Relaxed structures from a DFT study of interstitial H in amorphous In-Sn oxide (In:Sn = 9:1)

They can include metastable forms and reference structures, such as a clean host or a free molecule. Learned potentials proposed many of the starting structures, and made any amorphous part.

A periodic cell (HIn54O93Sn6, charge -1), relaxed in r2SCAN:
154
Lattice="12.5471 0 0 0 12.5471 0 0 0 12.5471" pbc="T T T"
In 4.896 4.709 0.179
Sn 10.832 5.028 0.261
In 3.909 1.697 0.449
O 11.651 0.022 0.505
O 2.206 11.207 0.605
O 12.138 3.558 0.848
H 12.489 9.416 0.838
O 1.789 1.692 0.85
O 11.553 9.554 1.049
O 6.988 4.813 1.125
O 9.331 11.191 1.247
In 5.135 11.416 1.233
O 7.924 1.745 1.281
O 11.978 6.5 1.252
O 6.431 7.811 1.394
O 9.333 7.866 1.364
In 1.499 6.443 1.541
In 7.946 9.485 1.46
O 4.096 9.555 1.496
O 4.76 3.211 1.706
O 4.014 5.969 1.7
In 11.589 1.888 1.824
O 9.694 4.974 1.936
In 7.996 6.37 2.099
Sn 11.281 11.354 2.211
O 4.087 0.419 2.29
O 6.79 11.167 2.385
In 6.821 3.171 2.464
In 11.036 7.94 2.534
Sn 2.418 10.242 2.533
In 8.247 0.16 2.579
In 4.688 7.802 2.648
O 2.24 8.127 2.584
O 10.279 0.587 2.91
In 2.106 0.964 2.926
O 0.491 10.56 2.959
O 0.153 0.543 3.072
In 3.754 4.6 3.337
O 1.64 5.373 3.433
O 7.965 9.079 3.528
O 11.764 3.018 3.617
O 6.682 1.442 3.731
O 10.565 10.188 3.706
O 2.741 2.739 3.832
In 10.218 4.439 3.908
O 8.233 3.699 4.03
O 7.196 6.442 4.132
O 10.043 6.678 4.144
O 12.443 7.936 4.139
In 4.742 0.988 4.305
O 5.459 4.022 4.417
O 3.936 6.674 4.388
O 4.993 9.124 4.425
In 1.905 7.258 4.546
In 6.755 10.461 4.486
O 8.335 12.173 4.681
O 2.79 12.484 4.747
In 1.018 3.789 4.799
In 11.622 1.135 4.872
In 12.409 9.976 4.879
In 8.561 7.919 5.098
Sn 7.163 4.871 5.4
O 5.452 11.789 5.402
In 7.978 1.64 5.467
O 11.685 4.721 5.56
In 3.679 10.557 5.599
O 9.98 2.113 5.732
O 1.818 9.451 5.695
In 9.683 10.96 5.703
In 11.46 6.821 5.76
O 11.653 11.759 5.819
O 0.665 2.06 5.983
In 4.945 7.494 6.046
O 2.697 4.491 6.077
O 10.557 8.872 6.064
O 7.936 9.854 6.173
O 4.504 1.615 6.293
O 9.012 4.989 6.366
O 0.94 6.825 6.387
O 6.911 3.188 6.526
In 4.586 3.682 6.508
In 2.41 0.968 6.584
O 5.647 5.625 6.764
O 7.685 7.341 6.903
In 10.636 3.625 7.061
O 5.109 9.369 7.124
O 7.536 0.822 7.412
O 3.52 11.777 7.45
O 3.318 7.433 7.486
In 5.588 12.442 7.479
In 1.353 8.512 7.592
In 2.169 5.536 7.799
O 10.883 6.822 7.831
In 7.126 9.093 8.013
O 9.849 11.122 7.951
O 0.98 0.192 8.12
O 2.65 2.386 8.221
In 8.797 6.072 8.199
In 10.367 8.941 8.175
O 11.183 2.017 8.322
O 0.401 4.431 8.338
O 12.245 9.695 8.413
In 6.984 2.766 8.617
O 5.085 3.619 8.629
In 11.735 11.882 8.646
In 0.663 2.331 8.681
O 6.83 11.051 8.802
O 10.232 4.54 9.009
In 4.15 8.848 8.992
In 8.558 12.454 9.049
In 5.464 5.704 9.222
O 1.009 6.935 9.209
O 2.143 9.484 9.212
O 7.464 4.901 9.304
O 8.825 8.099 9.286
In 2.412 11.669 9.316
O 5.554 0.926 9.398
Sn 11.838 5.807 9.411
O 5.991 7.853 9.37
O 3.391 5.521 9.546
In 3.953 2.274 9.849
O 8.406 1.978 9.869
O 10.468 0.231 10.151
O 4.082 10.697 10.182
In 10.494 2.542 10.264
O 11.348 7.513 10.489
O 0.526 11.365 10.495
In 0.115 9.262 10.552
In 5.887 11.636 10.659
O 2.808 0.655 10.792
O 0.206 2.095 10.795
In 2.32 6.76 10.883
O 10.544 9.88 10.902
O 3.995 8.014 11.129
O 12.117 4.889 11.172
O 7.968 12.176 11.184
Sn 9.59 8.1 11.283
O 6.265 3.229 11.441
O 5.94 5.957 11.382
In 7.799 4.694 11.5
O 3.445 3.281 11.65
In 6.052 8.057 11.737
O 9.325 6.147 11.77
In 9.984 11.63 11.841
In 7.382 1.56 11.856
O 9.617 3.496 11.907
O 7.946 8.992 11.868
In 1.035 0.224 11.977
In 1.2 3.533 12.016
O 1.44 8.462 11.96
In 3.212 9.749 11.983
O 5.671 10.178 12.157
O 5.476 0.453 12.363
O 2.074 5.404 12.425

A periodic cell (HIn54O93Sn6, charge -1), relaxed in HSE06:
154
Lattice="12.5471 0 0 0 12.5471 0 0 0 12.5471" pbc="T T T"
In 4.935 4.697 0.198
Sn 10.829 5.016 0.263
In 3.924 1.708 0.469
O 11.658 12.53 0.503
O 2.218 11.212 0.586
O 1.813 1.683 0.838
O 12.114 3.517 0.826
H 12.453 9.377 0.853
O 6.999 4.799 1.141
O 11.518 9.49 1.063
O 9.31 11.17 1.224
In 5.14 11.405 1.228
O 7.903 1.709 1.284
O 11.988 6.462 1.267
O 6.401 7.808 1.417
O 9.291 7.835 1.485
In 7.944 9.456 1.495
O 4.08 9.555 1.454
In 1.503 6.412 1.552
O 4.79 3.205 1.711
O 4.008 5.946 1.703
In 11.615 1.865 1.846
O 9.702 4.97 1.936
In 7.974 6.348 2.119
Sn 11.24 11.308 2.177
O 4.106 0.426 2.302
O 6.785 11.163 2.396
In 6.84 3.151 2.467
In 11.038 7.883 2.541
Sn 2.419 10.268 2.532
In 8.253 0.141 2.586
In 4.644 7.822 2.631
O 2.23 8.123 2.556
O 10.299 0.544 2.876
In 2.134 0.995 2.935
O 0.464 10.593 2.899
O 0.194 0.598 3.1
In 3.76 4.615 3.351
O 1.634 5.39 3.451
O 11.736 3.026 3.624
O 7.936 9.088 3.564
O 10.547 10.178 3.694
O 6.692 1.45 3.754
O 2.71 2.795 3.803
In 10.215 4.444 3.904
O 8.235 3.702 4.031
O 7.235 6.427 4.147
O 12.439 7.95 4.133
O 10.069 6.654 4.181
In 4.77 0.965 4.321
O 5.454 4.043 4.432
O 3.919 6.698 4.376
O 4.968 9.135 4.431
In 1.893 7.281 4.527
In 6.742 10.455 4.511
O 8.338 12.178 4.679
In 1.018 3.796 4.808
In 12.412 9.996 4.818
O 2.813 12.532 4.758
In 11.642 1.137 4.877
In 8.581 7.92 5.094
Sn 7.166 4.865 5.402
O 5.448 11.78 5.419
In 7.986 1.634 5.483
O 11.691 4.714 5.578
In 3.649 10.581 5.554
O 9.986 2.085 5.745
O 1.797 9.472 5.688
In 9.689 10.956 5.679
In 11.477 6.817 5.769
O 11.646 11.748 5.761
O 0.679 2.063 5.974
In 4.911 7.497 6.042
O 10.549 8.866 6.044
O 2.705 4.487 6.107
O 7.946 9.873 6.186
O 4.505 1.633 6.287
O 9 4.961 6.379
O 0.949 6.845 6.374
O 6.915 3.188 6.531
In 4.599 3.696 6.511
In 2.414 0.983 6.595
O 5.666 5.646 6.745
O 7.744 7.358 6.908
In 10.621 3.622 7.05
O 5.121 9.344 7.126
O 7.516 0.821 7.416
O 3.517 11.783 7.435
O 3.307 7.445 7.479
In 5.577 12.444 7.487
In 1.353 8.524 7.577
In 2.175 5.557 7.804
O 10.894 6.828 7.827
O 9.872 11.139 7.948
In 7.115 9.09 7.998
O 0.957 0.189 8.123
In 10.362 8.945 8.128
O 2.643 2.364 8.238
In 8.811 6.068 8.185
O 11.19 2.065 8.336
O 0.444 4.443 8.384
O 12.235 9.676 8.423
In 6.979 2.775 8.616
O 5.088 3.626 8.637
In 0.664 2.334 8.698
In 11.744 11.858 8.697
O 6.824 11.053 8.801
O 10.244 4.565 8.993
In 4.153 8.849 8.988
In 8.554 12.456 9.034
In 5.476 5.713 9.247
O 1.014 6.946 9.214
O 2.162 9.508 9.161
O 7.47 4.924 9.308
O 8.837 8.123 9.264
In 2.412 11.669 9.3
O 5.538 0.923 9.4
Sn 11.851 5.809 9.411
O 5.988 7.856 9.372
O 3.41 5.559 9.536
O 8.4 1.982 9.85
In 3.945 2.264 9.852
O 10.458 0.236 10.15
O 4.076 10.692 10.192
In 10.483 2.556 10.256
O 11.342 7.509 10.476
In 0.1 9.252 10.538
O 0.526 11.351 10.494
In 5.88 11.635 10.653
O 2.784 0.649 10.757
O 0.209 2.103 10.797
In 2.328 6.763 10.881
O 10.541 9.875 10.92
O 3.996 8.024 11.132
O 12.095 4.891 11.175
Sn 9.58 8.097 11.218
O 7.965 12.193 11.165
O 5.947 5.964 11.404
O 6.302 3.242 11.458
In 7.814 4.714 11.497
O 3.464 3.273 11.657
O 9.332 6.17 11.796
In 6.042 8.067 11.763
In 9.972 11.629 11.829
In 7.371 1.555 11.855
O 9.61 3.514 11.883
O 1.44 8.474 11.908
O 7.963 8.927 11.914
In 1.051 0.207 11.979
In 1.19 3.526 12.019
In 3.194 9.749 11.972
O 5.713 10.191 12.153
O 5.459 0.449 12.359
O 2.038 5.408 12.411
